Relaxed structures from a DFT study of one Xe atom in fluorosilicate glass (SiOF) with 7% F (modelled as Si36F8O68)

They can include metastable forms, forms that only their symmetry keeps from distorting, and reference structures, such as a clean host or a free molecule. Many lattices were held, and may come from another functional. Learned potentials proposed many of the starting structures, and made any amorphous part.

A cell of the film with one added Xe (8 F, 68 O, 36 Si and 1 Xe atoms), relaxed in r2SCAN+rVV10:
113
Lattice="11.9523 0.2526 0.0195 0.2552 12.1574 0.1109 0.0205 0.1107 12.0461" pbc="T T T"
O 4.269 2.722 0.041
Si 3.614 1.256 0.17
O 8.883 10.147 0.169
F 4.411 6.944 0.387
O 1.072 8.818 0.655
Si 7.452 10.054 0.928
O 9.402 1.012 0.996
O 7.953 6.272 0.958
O 10.564 8.299 1.132
O 3.852 10.457 1.078
Xe 0.253 4.38 1.158
O 3.486 0.803 1.728
O 7.431 8.681 1.766
Si 11.926 8.851 1.838
O 7.245 11.261 1.984
Si 7.614 7.162 2.262
Si 3.421 11.438 2.307
O 11.527 10.279 2.495
Si 9.79 1.078 2.556
O 1.87 11.256 2.69
O 11.353 0.728 2.756
O 6.213 6.699 2.935
O 0.621 7.636 2.934
O 9.485 2.542 3.155
F 3.586 4.376 3.15
Si 0.359 11.231 3.223
O 8.781 7.051 3.372
Si 7.707 11.505 3.51
O 9.177 12.156 3.513
O 4.266 11.069 3.623
O 4.432 8.473 3.977
F 6.425 0.352 4.051
Si 5.465 7.249 4.26
O 11.093 6.282 4.382
Si 0.235 7.204 4.44
O 7.72 10.133 4.356
O 9.062 4.703 4.529
Si 9.099 3.109 4.612
Si 9.491 6.24 4.569
Si 4.034 4.545 4.653
Si 4.25 9.904 4.73
O 0.239 10.994 4.818
O 4.66 6.012 4.894
O 7.62 2.623 5.038
O 5.104 3.396 4.991
O 11.538 8.714 5.231
O 1.513 6.668 5.26
O 6.597 7.87 5.259
O 2.754 4.395 5.621
Si 6.92 9.431 5.586
O 2.889 9.909 5.584
O 10.141 2.571 5.718
O 5.484 10.163 5.748
Si 6.425 3.261 5.892
Si 11.686 10.163 5.925
O 9.138 6.899 5.999
Si 1.867 5.525 6.346
F 6.86 4.72 6.364
O 10.242 10.559 6.528
O 0.042 0.963 6.913
O 7.772 9.611 6.922
O 0.554 4.861 6.984
O 0.812 9.828 7.119
Si 2.393 10.192 7.094
Si 10.618 2.044 7.159
O 6.152 2.397 7.212
F 2.696 6.215 7.503
O 2.55 11.766 7.457
F 2.256 2.171 7.597
Si 9.266 6.969 7.599
Si 9.217 9.882 7.586
Si 1.393 0.86 7.794
O 9.497 1.125 7.863
O 10.929 3.308 8.127
O 9.782 8.437 8.051
O 3.258 9.303 8.123
Si 11.482 4.814 8.209
O 10.27 5.856 8.157
F 7.835 6.731 8.227
Si 6.563 2.302 8.76
O 9.016 10.883 8.827
Si 8.699 0.308 9.018
O 7.153 0.816 9.045
O 7.755 3.359 9.152
O 0.948 0.765 9.326
F 0.278 4.725 9.57
O 5.274 2.696 9.662
Si 3.298 8.938 9.696
O 4.07 7.537 9.929
O 1.748 8.89 10.177
O 9.37 0.53 10.463
O 4.061 10.107 10.511
O 8.566 5.408 10.642
Si 8.13 3.866 10.658
O 4.706 5.092 10.744
Si 0.889 0.606 10.922
O 6.507 7.059 10.906
O 11.162 9.614 10.929
Si 5.239 3.589 11.027
Si 4.939 6.674 10.977
O 9.037 7.915 11.084
O 9.361 3.035 11.259
Si 0.792 9.602 11.257
O 4.56 0.265 11.444
Si 8.009 6.708 11.408
O 1.112 11.182 11.365
O 11.526 1.573 11.524
O 2.157 1.34 11.572
Si 9.92 1.559 11.572
O 6.779 3.678 11.562
Si 9.922 9.051 11.821
Si 4.759 10.812 11.774
O 6.255 10.219 11.92

A cell of the film with one added Xe (8 F, 68 O, 36 Si and 1 Xe atoms), relaxed in r2SCAN+rVV10:
113
Lattice="11.9523 0.2526 0.0195 0.2552 12.1574 0.1109 0.0205 0.1107 12.0461" pbc="T T T"
Si 3.598 1.212 0.096
O 8.919 10.129 0.2
F 4.349 6.867 0.363
O 1.068 8.698 0.62
O 7.909 6.294 0.941
Si 7.469 10.055 0.925
O 9.354 1.102 0.985
O 3.893 10.404 1.048
O 10.555 8.187 1.075
O 3.413 0.753 1.646
O 7.419 8.701 1.793
Si 11.92 8.712 1.798
O 7.239 11.287 1.943
Si 7.62 7.176 2.264
Si 3.402 11.386 2.252
Si 9.803 1.087 2.528
O 11.52 10.128 2.478
O 11.326 0.579 2.624
O 1.858 11.132 2.622
O 0.604 7.481 2.886
O 6.247 6.706 2.992
O 9.648 2.547 3.195
Si 0.344 11.111 3.155
O 8.824 7.071 3.338
F 3.494 4.661 3.477
Si 7.661 11.593 3.468
O 9.128 12.24 3.496
O 4.248 11.082 3.587
F 6.34 0.442 3.94
O 4.485 8.499 3.989
Xe 1.457 2.282 4.16
Si 5.551 7.318 4.318
O 11.082 6.195 4.397
Si 0.239 7.104 4.414
O 7.707 10.263 4.367
O 8.979 4.708 4.454
Si 9.476 6.223 4.543
Si 9.116 3.123 4.601
Si 4.258 9.938 4.715
O 12.177 11.183 4.779
Si 4.117 4.705 4.928
O 7.635 2.581 4.966
O 5.147 3.48 5.069
O 4.836 6.128 5.117
O 1.519 6.56 5.227
O 11.574 8.642 5.19
O 6.693 7.992 5.257
Si 6.932 9.556 5.6
O 2.891 9.912 5.556
O 5.472 10.242 5.747
O 10.108 2.695 5.798
Si 6.492 3.21 5.902
Si 11.698 10.097 5.879
O 9.122 6.874 5.975
O 2.988 4.592 6.075
F 7.012 4.612 6.46
Si 1.843 5.633 6.511
O 10.262 10.502 6.493
O 11.934 1.212 6.942
O 7.764 9.736 6.947
O 0.548 4.861 7.061
O 0.819 9.779 7.076
Si 2.39 10.184 7.066
Si 10.587 2.078 7.2
O 6.217 2.283 7.18
O 2.504 11.763 7.42
Si 9.221 6.947 7.575
Si 9.237 9.887 7.586
F 2.377 6.573 7.666
Si 1.311 0.802 7.827
F 2.161 2.135 7.777
O 9.452 1.147 7.862
O 9.74 8.413 8.029
O 10.205 5.822 8.147
O 3.275 9.321 8.098
O 10.946 3.293 8.215
F 7.779 6.735 8.185
Si 11.447 4.82 8.267
Si 6.576 2.242 8.746
O 9.11 10.878 8.845
Si 8.719 0.297 9.036
O 7.159 0.763 9.087
O 7.752 3.321 9.131
O 0.804 0.557 9.327
O 5.271 2.66 9.613
F 0.198 4.793 9.641
Si 3.293 8.935 9.667
O 4.015 7.508 9.908
O 1.742 8.948 10.141
O 9.399 0.55 10.47
O 4.099 10.071 10.483
Si 8.111 3.863 10.628
O 8.499 5.418 10.612
O 4.695 5.056 10.687
Si 0.843 0.545 10.935
Si 4.89 6.641 10.948
O 6.448 7.063 10.893
O 11.155 9.575 10.914
Si 5.225 3.553 10.979
O 8.975 7.928 11.051
O 9.377 3.077 11.22
Si 0.779 9.57 11.267
O 4.581 0.229 11.41
O 2.167 1.296 11.441
Si 7.952 6.717 11.387
O 6.762 3.64 11.528
O 1.061 11.148 11.497
Si 9.925 1.604 11.567
O 11.534 1.596 11.557
Si 4.795 10.776 11.743
Si 9.913 9.012 11.801
O 6.297 10.198 11.887
O 4.268 2.794 12.033

A cell of the film with one added Xe (8 F, 68 O, 36 Si and 1 Xe atoms), relaxed in r2SCAN+rVV10:
113
Lattice="11.9523 0.2526 0.0195 0.2552 12.1574 0.1109 0.0205 0.1107 12.0461" pbc="T T T"
O 4.163 2.629 0.057
O 8.718 10.248 0.163
Si 3.545 1.173 0.33
O 0.844 9.369 0.636
F 4.286 6.641 0.714
O 9.562 1.026 0.947
O 7.953 6.289 1.037
Si 7.36 10.062 1.03
O 10.485 8.482 1.127
O 3.8 10.429 1.355
Si 11.812 9.119 1.829
O 3.503 0.807 1.916
O 7.576 8.732 1.914
O 7.106 11.293 2.046
Si 7.601 7.174 2.331
Si 9.791 1.163 2.531
Si 3.362 11.469 2.527
O 11.365 10.409 2.699
F 3.991 4.383 2.832
O 6.108 6.818 2.833
O 0.657 7.854 2.782
O 1.791 11.309 2.817
O 11.323 0.83 2.913
O 9.468 2.651 3.08
Si 0.296 11.325 3.388
O 9.09 12.289 3.445
O 8.663 6.871 3.491
Si 7.633 11.629 3.537
O 4.139 11.136 3.892
F 6.352 0.49 4.059
O 11.134 6.431 4.12
O 4.355 8.521 4.072
Si 5.431 7.314 4.208
Si 0.333 7.285 4.26
Si 4.218 4.515 4.385
O 7.703 10.304 4.447
Si 9.26 3.059 4.63
Si 9.617 6.22 4.6
O 5.306 3.421 4.825
O 9.397 4.644 4.769
O 4.694 6.006 4.787
O 1.605 6.551 4.918
Si 4.203 9.904 4.92
O 0.268 11.066 4.982
O 7.793 2.604 5.132
O 6.647 7.938 5.107
O 2.83 4.251 5.161
O 11.776 8.721 5.25
O 10.325 2.279 5.563
Si 6.938 9.459 5.601
Si 6.545 3.318 5.836
O 2.891 9.821 5.836
Si 1.883 5.309 5.911
O 5.49 10.13 5.877
O 9.42 6.951 6.029
Si 11.747 10.145 6.011
F 7.022 4.797 6.181
O 0.552 4.559 6.432
O 10.25 10.463 6.522
O 7.808 9.5 6.937
O 0.09 0.893 7.145
Si 10.659 1.98 7.111
F 2.409 2.078 7.149
O 6.12 2.583 7.194
F 2.572 5.906 7.206
O 0.777 9.83 7.285
Si 2.371 10.13 7.331
Si 9.639 6.948 7.624
Si 9.226 9.851 7.617
O 2.582 11.693 7.703
Si 1.557 0.927 7.816
O 9.48 1.145 7.82
O 10.825 3.394 7.9
Si 11.742 4.716 7.878
Xe 5.451 6.84 7.867
O 10.891 6.058 8.092
O 9.833 8.454 8.169
F 8.357 6.317 8.276
O 3.179 9.213 8.382
Si 6.506 2.357 8.738
O 8.978 10.921 8.793
O 7.102 0.855 8.925
Si 8.649 0.35 8.965
F 0.832 4.364 9.037
O 7.687 3.388 9.201
O 1.415 1.286 9.372
O 5.209 2.667 9.666
Si 3.086 8.869 9.962
O 1.496 8.839 10.261
O 9.279 0.624 10.423
O 3.76 7.471 10.376
Si 8.019 3.891 10.714
O 8.384 5.449 10.713
Si 0.903 0.769 10.808
O 4.598 5.017 10.845
O 3.812 10.045 10.796
O 0.866 11.338 10.808
O 10.927 9.707 10.853
Si 5.143 3.511 11.065
O 6.308 7.058 11.147
O 8.85 7.978 11.15
Si 0.539 9.793 11.127
O 11.5 1.763 11.27
O 9.282 3.112 11.314
Si 4.762 6.57 11.255
Si 9.912 1.645 11.498
Si 7.863 6.74 11.502
O 6.679 3.61 11.61
O 4.735 12.324 11.725
Si 9.751 9.145 11.82
O 2.036 1.14 11.879
Si 4.626 10.724 11.998
O 6.099 10.066 12.101

A cell of the film with one added Xe (8 F, 68 O, 36 Si and 1 Xe atoms), relaxed in r2SCAN+rVV10:
113
Lattice="11.9523 0.2526 0.0195 0.2552 12.1574 0.1109 0.0205 0.1107 12.0461" pbc="T T T"
Si 4.581 10.263 0.11
Si 3.649 0.944 0.21
O 8.691 10.176 0.24
O 6.057 9.606 0.263
F 4.368 6.466 0.41
O 0.818 9.387 0.637
O 9.449 1.091 0.93
O 7.696 6.312 0.952
O 10.5 8.408 1.094
Si 7.372 9.916 1.154
O 3.769 10.238 1.515
O 3.43 0.689 1.802
Si 11.793 9.09 1.816
O 7.708 8.655 2.115
O 7.051 11.203 2.077
Si 7.478 7.07 2.35
Si 9.729 1.193 2.508
Si 3.278 11.403 2.537
O 11.288 10.352 2.702
O 5.952 6.855 2.846
O 0.663 7.844 2.767
O 1.695 11.27 2.758
O 11.248 0.791 2.861
O 9.5 2.689 3.083
F 3.529 4.517 3.123
Si 12.166 11.544 3.38
O 8.999 12.352 3.425
O 8.463 6.469 3.469
Si 7.572 11.639 3.544
F 6.263 0.494 4.029
O 3.971 11.207 3.975
O 10.981 6.565 4.059
O 4.291 8.591 4.072
Si 0.288 7.28 4.234
Si 5.34 7.369 4.247
O 7.69 10.348 4.495
Si 9.276 3.034 4.647
Si 4.045 4.633 4.608
Si 9.538 6.141 4.613
O 5.212 3.546 4.809
O 9.621 4.568 4.94
O 4.589 6.12 4.924
O 1.52 6.46 4.866
O 7.726 2.75 5.002
Si 4.126 9.944 4.956
O 12.165 11.322 4.983
O 6.577 7.963 5.133
O 11.851 8.714 5.272
O 10.194 2.081 5.576
O 2.833 4.371 5.645
Si 6.893 9.484 5.608
Si 6.521 3.504 5.733
O 2.856 9.763 5.917
O 5.452 10.18 5.85
F 6.988 5.006 5.996
O 9.244 6.926 5.995
Si 11.726 10.14 6
Si 1.817 5.52 6.14
O 10.197 10.375 6.441
O 0.53 1.275 6.708
O 0.472 4.873 6.732
O 7.763 9.486 6.946
Si 10.934 1.923 6.997
O 6.191 2.833 7.144
F 2.476 6.402 7.28
O 0.706 9.902 7.314
Si 2.314 10.121 7.394
F 2.89 2.027 7.51
Si 9.296 6.923 7.608
Si 9.211 9.797 7.582
O 2.602 11.68 7.708
Si 1.727 0.991 7.757
O 10.848 3.311 7.821
O 10.24 0.792 7.914
Si 11.491 4.763 8.017
O 9.762 8.379 8.134
O 10.322 5.837 8.182
F 7.857 6.615 8.181
O 7.666 1.083 8.416
O 3.059 9.196 8.476
Si 6.813 2.445 8.568
O 9.077 10.876 8.764
Si 9.015 0.306 8.852
Xe 5.714 11.083 8.898
O 7.86 3.566 9.114
O 1.124 1.223 9.229
F 0.42 4.517 9.307
O 5.58 2.389 9.624
O 3.802 7.16 10.018
Si 3.042 8.591 9.975
O 9.321 0.561 10.414
O 1.46 8.53 10.354
O 1.025 11.139 10.637
Si 0.937 0.591 10.699
Si 8.227 3.899 10.663
O 4.74 4.738 10.657
O 8.596 5.451 10.764
O 6.351 6.871 10.791
O 10.919 9.678 10.851
Si 5.388 3.279 10.977
Si 4.83 6.329 10.953
O 3.772 9.565 11.044
O 9.517 3.073 11.149
O 8.805 7.985 11.134
Si 0.562 9.654 11.095
O 11.583 1.458 11.429
Si 7.845 6.713 11.411
Si 9.979 1.567 11.49
O 2.21 1.021 11.572
O 6.9 3.531 11.556
Si 9.74 9.11 11.82
O 4.77 11.952 11.782
O 4.449 2.441 11.986
